Relaxed structures: Cmc21 Bi2GeO5(100) on I-4 Cu2ZnSnS4(100)

2 cells of Bi2GeO5(100) on 1 of Cu2ZnSnS4(100), with [010] along [010]; the film is strained by +0.5% and −1.6% in the plane and +0.8% along its normal. The learned potential PET-MAD placed the film on the substrate, for up to three pairs of terminations. DFT then relaxed up to 6 Å on each side of the interface, with the rest of the substrate held and the rest of the film rigid, and the same atoms of each slab alone.

The interface (24 Bi, 18 Cu, 12 Ge, 60 O, 36 S, 9 Sn and 9 Zn atoms), relaxed in r2SCAN+rVV10:
168
Lattice="5.3958 0 0 0 10.7689 0 0 0 61.44" pbc="T T F"
S 1.429 9.623 6.724
S 3.938 6.584 6.788
Sn 2.661 8.156 8.037
Cu 0.255 10.191 8.43
Zn 5.148 5.97 8.488
Cu 2.686 2.675 9.255
S 1.24 1.166 9.581
S 4.138 4.163 9.633
S 1.423 6.748 9.731
S 4.058 9.38 9.712
Cu 2.729 5.372 11.008
Cu 0.019 8.05 10.992
Zn 2.709 10.719 11.006
Sn 0.029 2.676 11.097
S 4.102 6.687 12.308
S 1.262 9.462 12.346
S 1.463 4.11 12.442
S 3.975 1.28 12.471
Cu 0 0 13.735
Cu 2.698 2.692 13.735
Zn 0 5.385 13.735
Sn 2.698 8.077 13.735
S 1.393 1.3 15.005
S 3.968 4.085 15.04
S 4.125 9.469 15.127
S 1.305 6.684 15.162
Zn 2.698 0 16.432
Sn 0 2.692 16.432
Cu 2.698 5.385 16.432
Cu 0 8.077 16.432
S 4.091 6.684 17.703
S 1.27 9.469 17.738
S 1.428 4.085 17.825
S 4.003 1.3 17.86
Cu 0 0 19.13
Cu 2.698 2.692 19.13
Zn 0 5.385 19.13
Sn 2.698 8.077 19.13
S 1.393 1.3 20.401
S 3.968 4.085 20.435
S 4.125 9.469 20.523
S 1.305 6.684 20.558
Zn 2.698 0 21.828
Sn 0 2.692 21.828
Cu 2.698 5.385 21.828
Cu 0 8.077 21.828
S 4.091 6.684 23.099
S 1.27 9.469 23.133
S 1.428 4.085 23.221
S 4.003 1.3 23.256
Cu 0 0 24.526
Cu 2.698 2.692 24.526
Zn 0 5.385 24.526
Sn 2.698 8.077 24.526
S 1.405 1.289 25.776
S 3.944 4.1 25.854
S 1.287 6.68 25.943
S 4.151 9.472 25.907
Sn 5.387 2.665 27.191
Cu 0.043 8.105 27.23
Zn 2.718 10.759 27.207
Cu 2.587 5.326 27.257
S 3.985 6.759 28.373
S 1.384 9.431 28.534
S 3.939 1.374 28.643
S 1.29 4.067 28.707
Cu 0.136 0.139 29.579
Zn 4.984 5.316 29.858
Cu 2.554 2.84 29.985
Sn 2.783 8.025 30.098
S 0.993 6.745 31.005
O 3.938 4.229 31.081
O 3.814 6.854 31.582
O 3.191 9.311 31.636
O 2.967 1.939 31.67
S 0.197 0.131 31.771
Bi 4.766 2.758 32.497
Bi 2.728 5.427 32.612
Bi 2.515 0.255 32.881
Bi 4.746 8.35 32.928
O 4.742 4.957 33.733
O 2.996 7.355 34.038
O 3.46 2.313 34.301
O 4.223 9.963 34.528
O 0.849 1.403 34.962
O 1.501 9.52 35.203
O 1.558 4.209 35.286
Ge 0.052 5.182 35.301
Ge 2.178 2.547 35.434
O 0.578 6.891 35.362
Ge 2.08 7.864 35.422
Ge 0.1 10.609 35.486
O 4.658 4.894 36.818
O 2.781 7.693 36.997
O 2.64 2.29 37.083
O 5.056 10.631 37.159
Bi 2.595 0.003 38.039
Bi 2.595 5.388 38.039
Bi 5.021 2.685 38.056
Bi 5.021 8.069 38.056
O 3.851 1.235 39.318
O 3.741 3.922 39.314
O 3.851 6.619 39.318
O 3.741 9.306 39.314
O 1.152 1.234 39.37
O 1.043 3.92 39.376
O 1.152 6.619 39.37
O 1.043 9.304 39.376
Bi 5.292 -0.001 40.645
Bi 2.322 2.685 40.633
Bi 5.292 5.383 40.645
Bi 2.322 8.07 40.633
O 0.163 2.228 41.762
O 2.032 4.947 41.759
O 0.163 7.612 41.762
O 2.032 10.331 41.759
O 3.289 1.559 43.294
Ge 4.805 2.527 43.292
O 4.293 4.245 43.295
Ge 2.783 5.225 43.294
O 3.289 6.943 43.294
Ge 4.805 7.912 43.292
O 4.293 9.63 43.295
Ge 2.783 10.609 43.294
O 0.168 2.227 44.821
O 2.03 4.947 44.829
O 0.168 7.611 44.821
O 2.03 10.331 44.829
Bi 5.293 0.003 45.936
Bi 5.293 5.388 45.936
Bi 2.323 2.685 45.953
Bi 2.323 8.069 45.953
O 1.153 1.235 47.215
O 1.043 3.922 47.211
O 1.153 6.619 47.215
O 1.043 9.306 47.211
O 3.85 1.234 47.267
O 3.741 3.92 47.273
O 3.85 6.619 47.267
O 3.741 9.304 47.273
Bi 2.594 -0.001 48.542
Bi 5.02 2.685 48.53
Bi 2.594 5.383 48.542
Bi 5.02 8.07 48.53
O 2.659 2.328 49.549
O 4.922 5.035 49.541
O 2.659 7.713 49.549
O 4.922 10.42 49.541
Ge 2.128 2.468 51.198
Ge 0.049 5.161 51.196
Ge 2.128 7.852 51.198
Ge 0.049 10.546 51.196
O 0.697 1.411 51.489
O 1.482 4.105 51.478
O 0.697 6.795 51.489
O 1.482 9.49 51.478
O 3.331 1.953 52.329
O 4.237 4.644 52.32
O 3.331 7.338 52.329
O 4.237 10.028 52.32
Bi 2.775 0.034 53.821
Bi 4.806 2.727 53.812
Bi 2.775 5.419 53.821
Bi 4.806 8.111 53.812
O 4.424 0.882 54.701
O 3.162 3.573 54.704
O 4.424 6.267 54.701
O 3.162 8.957 54.704

The strained slab of Cmc21 Bi2GeO5(100) alone (24 Bi, 12 Ge and 60 O atoms), relaxed in r2SCAN+rVV10:
96
Lattice="5.3958 0 0 0 10.7689 0 0 0 35.84" pbc="T T F"
O 4.418 0.879 6.549
O 3.123 3.573 6.545
O 4.418 6.264 6.547
O 3.122 8.958 6.545
Bi 2.746 0.054 7.398
Bi 4.793 2.747 7.398
Bi 2.746 5.438 7.397
Bi 4.793 8.131 7.398
O 3.335 1.968 8.914
O 4.2 4.658 8.918
O 3.334 7.352 8.913
O 4.199 10.042 8.919
O 0.698 1.424 9.718
O 1.443 4.117 9.736
O 0.697 6.809 9.719
O 1.443 9.501 9.735
Ge 2.118 2.493 10.026
Ge 0.022 5.189 10.027
Ge 2.118 7.877 10.025
Ge 0.022 10.573 10.026
O 2.623 2.366 11.684
O 4.913 5.08 11.687
O 2.623 7.75 11.684
O 4.913 10.464 11.687
Bi 2.577 0.013 12.666
Bi 5.003 2.695 12.682
Bi 2.577 5.397 12.666
Bi 5.003 8.079 12.682
O 3.833 1.244 13.944
O 3.723 3.931 13.94
O 3.833 6.629 13.944
O 3.723 9.316 13.94
O 1.134 1.244 13.996
O 1.025 3.929 14.002
O 1.134 6.628 13.996
O 1.025 9.314 14.002
Bi 5.273 0.009 15.272
Bi 2.304 2.695 15.26
Bi 5.273 5.393 15.272
Bi 2.304 8.079 15.26
O 0.145 2.237 16.389
O 2.014 4.956 16.386
O 0.145 7.622 16.389
O 2.014 10.341 16.386
O 3.271 1.569 17.921
Ge 4.787 2.537 17.919
O 4.275 4.255 17.922
Ge 2.765 5.234 17.921
O 3.271 6.953 17.921
Ge 4.787 7.921 17.919
O 4.275 9.639 17.922
Ge 2.765 10.619 17.921
O 0.15 2.236 19.447
O 0.15 7.621 19.447
O 2.012 4.956 19.455
O 2.012 10.341 19.455
Bi 5.275 0.013 20.563
Bi 2.305 2.695 20.58
Bi 5.275 5.397 20.563
Bi 2.305 8.079 20.58
O 1.135 1.244 21.841
O 1.025 3.931 21.837
O 1.135 6.629 21.841
O 1.025 9.316 21.837
O 3.832 1.244 21.893
O 3.723 3.929 21.899
O 3.832 6.628 21.893
O 3.723 9.314 21.899
Bi 2.575 0.009 23.169
Bi 5.002 2.695 23.157
Bi 2.575 5.393 23.169
Bi 5.002 8.079 23.157
O 2.641 2.338 24.175
O 4.904 5.045 24.168
O 2.641 7.722 24.175
O 4.904 10.43 24.168
Ge 2.11 2.477 25.824
Ge 0.031 5.171 25.822
Ge 2.11 7.862 25.824
Ge 0.031 10.555 25.822
O 0.679 1.42 26.115
O 1.464 4.115 26.105
O 0.679 6.805 26.115
O 1.464 9.499 26.105
O 4.219 4.653 26.947
O 4.219 10.037 26.947
O 3.313 1.963 26.955
O 3.313 7.347 26.955
Bi 2.757 0.044 28.447
Bi 4.787 2.736 28.438
Bi 2.757 5.428 28.447
Bi 4.787 8.121 28.438
O 4.406 0.892 29.328
O 3.144 3.582 29.331
O 4.406 6.276 29.328
O 3.144 8.966 29.331

The interface (24 Bi, 18 Cu, 12 Ge, 60 O, 36 S, 9 Sn and 9 Zn atoms), relaxed in r2SCAN+rVV10:
168
Lattice="5.3958 0 0 0 10.7689 0 0 0 61.44" pbc="T T F"
S 1.843 4.797 6.7
S 3.369 6.274 6.803
Sn 2.123 8.341 7.914
Zn 5.387 5.524 8.089
Cu 2.264 3.329 8.289
Cu 0.347 10.395 8.679
S 1.499 1.409 9.222
S 4.068 4.079 9.375
S 4.008 9.297 9.387
S 1.252 6.74 9.598
Cu 2.706 5.37 10.693
Zn 2.773 10.751 10.686
Sn 0.036 2.68 10.777
Cu 5.345 8.118 10.84
S 4.066 6.667 12.044
S 1.294 9.521 12.055
S 4.011 1.289 12.171
S 1.458 4.083 12.153
Cu 0 0 13.45
Cu 2.698 2.692 13.45
Zn 0 5.385 13.45
Sn 2.698 8.077 13.45
S 1.393 1.3 14.72
S 3.968 4.085 14.755
S 4.125 9.469 14.843
S 1.305 6.684 14.877
Zn 2.698 0 16.148
Sn 0 2.692 16.148
Cu 2.698 5.385 16.148
Cu 0 8.077 16.148
S 4.091 6.684 17.418
S 1.428 4.085 17.541
S 1.27 9.469 17.453
S 4.003 1.3 17.575
Cu 0 0 18.846
Cu 2.698 2.692 18.846
Zn 0 5.385 18.846
Sn 2.698 8.077 18.846
S 1.393 1.3 20.116
S 3.968 4.085 20.151
S 4.125 9.469 20.238
S 1.305 6.684 20.273
Zn 2.698 0 21.544
Sn 0 2.692 21.544
Cu 2.698 5.385 21.544
Cu 0 8.077 21.544
S 4.091 6.684 22.814
S 1.27 9.469 22.849
S 1.428 4.085 22.936
S 4.003 1.3 22.971
Cu 0 0 24.241
Cu 2.698 2.692 24.241
Zn 0 5.385 24.241
Sn 2.698 8.077 24.241
S 1.391 1.32 25.482
S 3.924 4.103 25.549
S 4.121 9.459 25.647
S 1.315 6.674 25.659
Sn 5.343 2.669 26.886
Cu 0.025 8.041 26.939
Zn 2.61 10.743 26.917
Cu 2.685 5.414 26.987
S 4.119 6.66 28.238
S 1.281 9.438 28.244
S 1.301 4.12 28.305
S 4.063 1.195 28.367
Cu 2.7 2.704 29.193
Sn 3.319 8.631 29.587
Zn 0.073 5.562 29.705
Cu 5.229 10.432 29.66
S 1.725 6.928 30.686
S 2.815 3.06 31.291
O 5.038 4.97 31.566
O 0.126 10.385 31.702
O 4.212 2.295 31.898
O 4.218 7.861 31.947
Bi 3.505 5.988 32.629
Bi 0.685 8.43 32.648
Bi 3.878 0.235 32.785
Bi 0.38 3.434 32.932
O 0.167 6.515 33.95
O 5.344 1.275 34.086
O 4.114 4.061 34.237
O 4.335 9.402 34.347
O 2.463 1.862 35.11
O 2.556 7.243 35.231
O 1.674 9.942 35.2
Ge 1.026 0.815 35.38
O 1.587 4.529 35.351
Ge 1.059 6.243 35.398
Ge 3.057 3.504 35.469
Ge 3.124 8.923 35.478
O 0.412 1.032 36.987
O 0.359 6.492 36.965
O 3.653 3.617 37.091
O 3.63 9.062 37.132
Bi 3.505 0.672 38.08
Bi 0.535 3.354 38.063
Bi 3.505 6.057 38.08
Bi 0.535 8.738 38.063
O 4.675 2.122 39.342
O 4.785 4.82 39.338
O 4.675 7.507 39.342
O 4.785 10.204 39.338
O 1.978 2.123 39.394
O 2.087 4.822 39.4
O 1.978 7.507 39.394
O 2.087 10.206 39.4
Bi 0.808 0.672 40.657
Bi 3.235 3.358 40.669
Bi 0.808 6.056 40.657
Bi 3.235 8.742 40.669
O 2.967 1.129 41.786
O 1.099 3.795 41.783
O 2.967 6.514 41.786
O 1.099 9.179 41.783
Ge 3.721 0.83 43.316
O 5.237 1.798 43.318
Ge 0.348 3.517 43.318
O 4.233 4.496 43.319
Ge 3.721 6.214 43.316
O 5.237 7.183 43.318
Ge 0.348 8.901 43.318
O 4.233 9.881 43.319
O 2.962 1.13 44.845
O 2.962 6.515 44.845
O 1.101 3.795 44.853
O 1.101 9.179 44.853
Bi 0.807 0.672 45.977
Bi 3.233 3.354 45.96
Bi 0.807 6.057 45.977
Bi 3.233 8.738 45.96
O 1.978 2.122 47.239
O 2.087 4.82 47.235
O 1.978 7.507 47.239
O 2.087 10.204 47.235
O 4.676 2.123 47.291
O 4.785 4.822 47.297
O 4.676 7.507 47.291
O 4.785 10.206 47.297
Bi 3.506 0.672 48.554
Bi 0.537 3.358 48.566
Bi 3.506 6.056 48.554
Bi 0.537 8.742 48.566
O 0.471 1.029 49.573
O 3.604 3.706 49.565
O 0.471 6.413 49.573
O 3.604 9.09 49.565
Ge 1.003 0.889 51.222
Ge 3.081 3.58 51.219
Ge 1.003 6.274 51.222
Ge 3.081 8.965 51.219
O 2.433 1.946 51.513
O 1.649 4.636 51.502
O 2.433 7.331 51.513
O 1.649 10.021 51.502
O 4.289 4.098 52.344
O 4.289 9.482 52.344
O 5.196 1.404 52.353
O 5.196 6.788 52.353
Bi 3.721 0.63 53.836
Bi 0.355 3.323 53.844
Bi 3.721 6.015 53.836
Bi 0.355 8.707 53.844
O 4.102 2.475 54.725
O 5.365 5.169 54.728
O 4.102 7.859 54.725
O 5.365 10.553 54.728
